Relaxed structures: R-3m CdCl2(0001) on P63/mmc InGaO3(10-10)

6 cells of CdCl2(0001) on 2 of InGaO3(10-10), with [10-10] along [1-210]; the film is strained by +4.4% and −0.1% in the plane and −1.9% along its normal. The learned potential PET-MAD placed the film on the substrate, for up to three pairs of terminations. DFT then relaxed up to 6 Å on each side of the interface, with the rest of the substrate held and the rest of the film rigid, and the same atoms of each slab alone.

The interface (24 Cd, 48 Cl, 28 Ga, 28 In and 84 O atoms), relaxed in r2SCAN+rVV10:
212
Lattice="6.643 0 0 0 12.0271 0 0 0 56" pbc="T T F"
O 1.665 1.183 7.208
O 4.986 1.183 7.208
O 1.665 4.82 7.201
O 4.987 4.82 7.201
Ga 1.663 3.003 7.551
Ga 4.985 3.003 7.551
In 0.003 0.187 8.246
In 3.324 0.187 8.246
In 0.003 5.812 8.244
In 3.325 5.812 8.244
O -0.001 9.025 8.339
O 3.321 9.025 8.339
O 0.002 3.008 8.438
O 3.324 3.008 8.438
O 1.663 6.902 9.07
O 4.984 6.902 9.07
Ga 1.66 9.018 9.093
Ga 4.982 9.018 9.093
O 1.664 11.135 9.077
O 4.985 11.135 9.077
O 0.002 1.067 10.248
O 3.323 1.067 10.248
O 0.001 4.945 10.248
O 3.323 4.945 10.248
Ga 0 3.006 10.327
Ga 3.322 3.006 10.327
In 1.662 6.059 11.117
In 4.983 6.059 11.117
O 1.66 9.018 11.063
O 4.981 9.018 11.063
In 1.662 11.98 11.119
In 4.983 11.98 11.119
O 1.661 3.007 11.182
O 4.983 3.007 11.182
Ga 0 9.019 12.046
Ga 3.321 9.019 12.046
O 0.001 7.069 12.079
O 3.322 7.069 12.079
O 0.001 10.968 12.08
O 3.322 10.968 12.08
O 1.661 1.052 13.046
O 4.982 1.052 13.046
Ga 1.661 3.007 13.046
Ga 4.982 3.007 13.046
O 1.661 4.962 13.046
O 4.982 4.962 13.046
In 0 0 14.005
In 3.322 0 14.005
O 0 3.007 14.005
O 3.322 3.007 14.005
In 0 6.014 14.005
In 3.322 6.014 14.005
O 0 9.02 14.005
O 3.322 9.02 14.005
O 1.661 7.065 14.964
O 4.982 7.065 14.964
Ga 1.661 9.02 14.964
Ga 4.982 9.02 14.964
O 1.661 10.976 14.964
O 4.982 10.976 14.964
O 0 1.052 15.923
O 3.322 1.052 15.923
Ga 0 3.007 15.923
Ga 3.322 3.007 15.923
O 0 4.962 15.923
O 3.322 4.962 15.923
In 1.661 0 16.882
In 4.982 0 16.882
O 1.661 3.007 16.882
O 4.982 3.007 16.882
In 1.661 6.014 16.882
In 4.982 6.014 16.882
O 1.661 9.02 16.882
O 4.982 9.02 16.882
O 0 7.065 17.841
O 3.322 7.065 17.841
Ga 0 9.02 17.841
Ga 3.322 9.02 17.841
O 0 10.976 17.841
O 3.322 10.976 17.841
O 1.661 1.052 18.799
O 4.982 1.052 18.799
Ga 1.661 3.007 18.799
Ga 4.982 3.007 18.799
O 1.661 4.962 18.799
O 4.982 4.962 18.799
In 0 0 19.758
In 3.322 0 19.758
O 0 3.007 19.758
O 3.322 3.007 19.758
In 0 6.014 19.758
In 3.322 6.014 19.758
O 0 9.02 19.758
O 3.322 9.02 19.758
O 1.661 7.065 20.717
O 4.982 7.065 20.717
Ga 1.661 9.02 20.717
Ga 4.982 9.02 20.717
O 1.661 10.976 20.717
O 4.982 10.976 20.717
O -0.001 1.064 21.692
O 3.32 1.074 21.671
Ga 0 3.006 21.721
Ga 3.321 3.007 21.721
O 6.642 4.939 21.67
O 3.321 4.95 21.693
In 1.668 0.05 22.639
In 4.973 0.05 22.639
In 1.651 5.964 22.638
In 4.99 5.964 22.638
O 1.659 9.021 22.592
O 4.981 9.02 22.592
O 1.66 3.009 22.718
O 4.982 3.007 22.718
O 6.642 7.104 23.445
Ga 3.32 8.979 23.447
Ga 6.642 9.062 23.446
O 3.321 10.938 23.446
O 3.32 7.035 23.59
O 6.641 11.007 23.591
O 1.798 0.945 24.666
O 4.842 0.944 24.666
Ga 1.66 3.007 24.687
Ga 4.982 3.006 24.687
O 1.521 5.069 24.666
O 5.119 5.068 24.665
O 6.641 8.879 25.326
O 3.319 9.163 25.328
In 6.641 0.092 25.515
O 0 2.674 25.465
O 3.321 3.341 25.463
In 3.32 5.925 25.513
In 6.64 6.362 25.474
In 3.318 11.678 25.475
Ga 1.658 9.019 26.206
Ga 4.982 9.022 26.205
O 1.731 7.18 26.492
O 4.903 7.182 26.483
O 1.58 10.859 26.485
O 5.054 10.861 26.49
Cl 3.332 2.001 28.765
Cl 0.004 4.133 28.762
Cl 0.017 0.123 28.898
Cl 3.347 6.008 28.92
Cl 6.625 8.21 28.945
Cl 3.311 9.942 28.958
Cd 4.427 0.067 30.203
Cd 1.117 2.111 30.176
Cd 4.439 4.02 30.198
Cd 1.106 6.064 30.196
Cd 4.427 8.038 30.395
Cd 1.105 10.123 30.368
Cl 2.242 0.087 31.638
Cl 5.536 2.107 31.608
Cl 2.206 4.018 31.609
Cl 5.573 6.045 31.647
Cl 2.173 8.017 31.698
Cl 5.507 10.145 31.698
Cl 4.509 0.059 34.558
Cl 1.188 2.063 34.558
Cl 4.509 4.068 34.558
Cl 1.188 6.072 34.558
Cl 4.509 8.077 34.558
Cl 1.188 10.081 34.558
Cd 2.291 0.06 35.956
Cd 5.612 2.064 35.956
Cd 2.291 4.069 35.956
Cd 5.612 6.073 35.956
Cd 2.291 8.078 35.956
Cd 5.612 10.082 35.956
Cl 0.072 0.061 37.355
Cl 3.394 2.065 37.355
Cl 0.072 4.07 37.355
Cl 3.394 6.074 37.355
Cl 0.072 8.079 37.355
Cl 3.394 10.083 37.355
Cl 2.295 0.059 40.237
Cl 5.617 2.063 40.237
Cl 2.295 4.068 40.237
Cl 5.617 6.072 40.237
Cl 2.295 8.077 40.237
Cl 5.617 10.081 40.237
Cd 0.076 0.06 41.636
Cd 3.398 2.064 41.636
Cd 0.076 4.069 41.636
Cd 3.398 6.073 41.636
Cd 0.076 8.078 41.636
Cd 3.398 10.082 41.636
Cl 4.501 0.061 43.034
Cl 1.18 2.065 43.034
Cl 4.501 4.07 43.034
Cl 1.18 6.074 43.034
Cl 4.501 8.079 43.034
Cl 1.18 10.083 43.034
Cl 0.147 0.057 45.982
Cl 3.469 2.062 45.982
Cl 0.147 4.066 45.982
Cl 3.469 6.071 45.982
Cl 0.147 8.075 45.982
Cl 3.469 10.08 45.982
Cd 4.575 0.058 47.376
Cd 1.253 2.063 47.376
Cd 4.575 4.067 47.376
Cd 1.253 6.072 47.376
Cd 4.575 8.076 47.376
Cd 1.253 10.081 47.376
Cl 2.36 0.059 48.776
Cl 5.682 2.064 48.776
Cl 2.36 4.068 48.776
Cl 5.682 6.073 48.776
Cl 2.36 8.077 48.776
Cl 5.682 10.082 48.776

The strained slab of R-3m CdCl2(0001) alone (24 Cd and 48 Cl atoms), relaxed in r2SCAN+rVV10:
72
Lattice="6.643 0 0 0 12.0271 0 0 0 33.6" pbc="T T F"
Cl 6.623 0.059 6.822
Cl 3.301 2.063 6.822
Cl 6.623 4.068 6.822
Cl 3.301 6.072 6.822
Cl 6.623 8.077 6.822
Cl 3.301 10.081 6.822
Cd 4.411 0.06 8.225
Cd 1.09 2.064 8.225
Cd 4.411 4.069 8.225
Cd 1.09 6.073 8.225
Cd 4.411 8.078 8.225
Cd 1.09 10.082 8.225
Cl 2.196 0.06 9.619
Cl 5.518 2.065 9.619
Cl 2.196 4.069 9.619
Cl 5.518 6.074 9.619
Cl 2.196 8.078 9.619
Cl 5.518 10.083 9.619
Cl 4.497 0.06 12.559
Cl 1.175 2.064 12.559
Cl 4.497 4.069 12.559
Cl 1.175 6.073 12.559
Cl 4.497 8.078 12.559
Cl 1.175 10.082 12.559
Cd 2.278 0.061 13.958
Cd 5.599 2.065 13.958
Cd 2.278 4.07 13.958
Cd 5.599 6.074 13.958
Cd 2.278 8.079 13.958
Cd 5.599 10.083 13.958
Cl 0.06 0.062 15.356
Cl 3.381 2.066 15.356
Cl 0.06 4.071 15.356
Cl 3.381 6.075 15.356
Cl 0.06 8.08 15.356
Cl 3.381 10.084 15.356
Cl 2.282 0.06 18.238
Cl 5.604 2.064 18.238
Cl 2.282 4.069 18.238
Cl 5.604 6.073 18.238
Cl 2.282 8.078 18.238
Cl 5.604 10.082 18.238
Cd 0.064 0.061 19.637
Cd 3.385 2.065 19.637
Cd 0.064 4.07 19.637
Cd 3.385 6.074 19.637
Cd 0.064 8.079 19.637
Cd 3.385 10.083 19.637
Cl 4.488 0.062 21.035
Cl 1.167 2.066 21.035
Cl 4.488 4.071 21.035
Cl 1.167 6.075 21.035
Cl 4.488 8.08 21.035
Cl 1.167 10.084 21.035
Cl 0.135 0.058 23.983
Cl 3.456 2.063 23.983
Cl 0.135 4.067 23.983
Cl 3.456 6.072 23.983
Cl 0.135 8.076 23.983
Cl 3.456 10.081 23.983
Cd 4.562 0.059 25.378
Cd 1.24 2.064 25.378
Cd 4.562 4.068 25.378
Cd 1.24 6.073 25.378
Cd 4.562 8.077 25.378
Cd 1.24 10.082 25.378
Cl 2.348 0.06 26.778
Cl 5.669 2.065 26.778
Cl 2.348 4.069 26.778
Cl 5.669 6.074 26.778
Cl 2.348 8.078 26.778
Cl 5.669 10.083 26.778
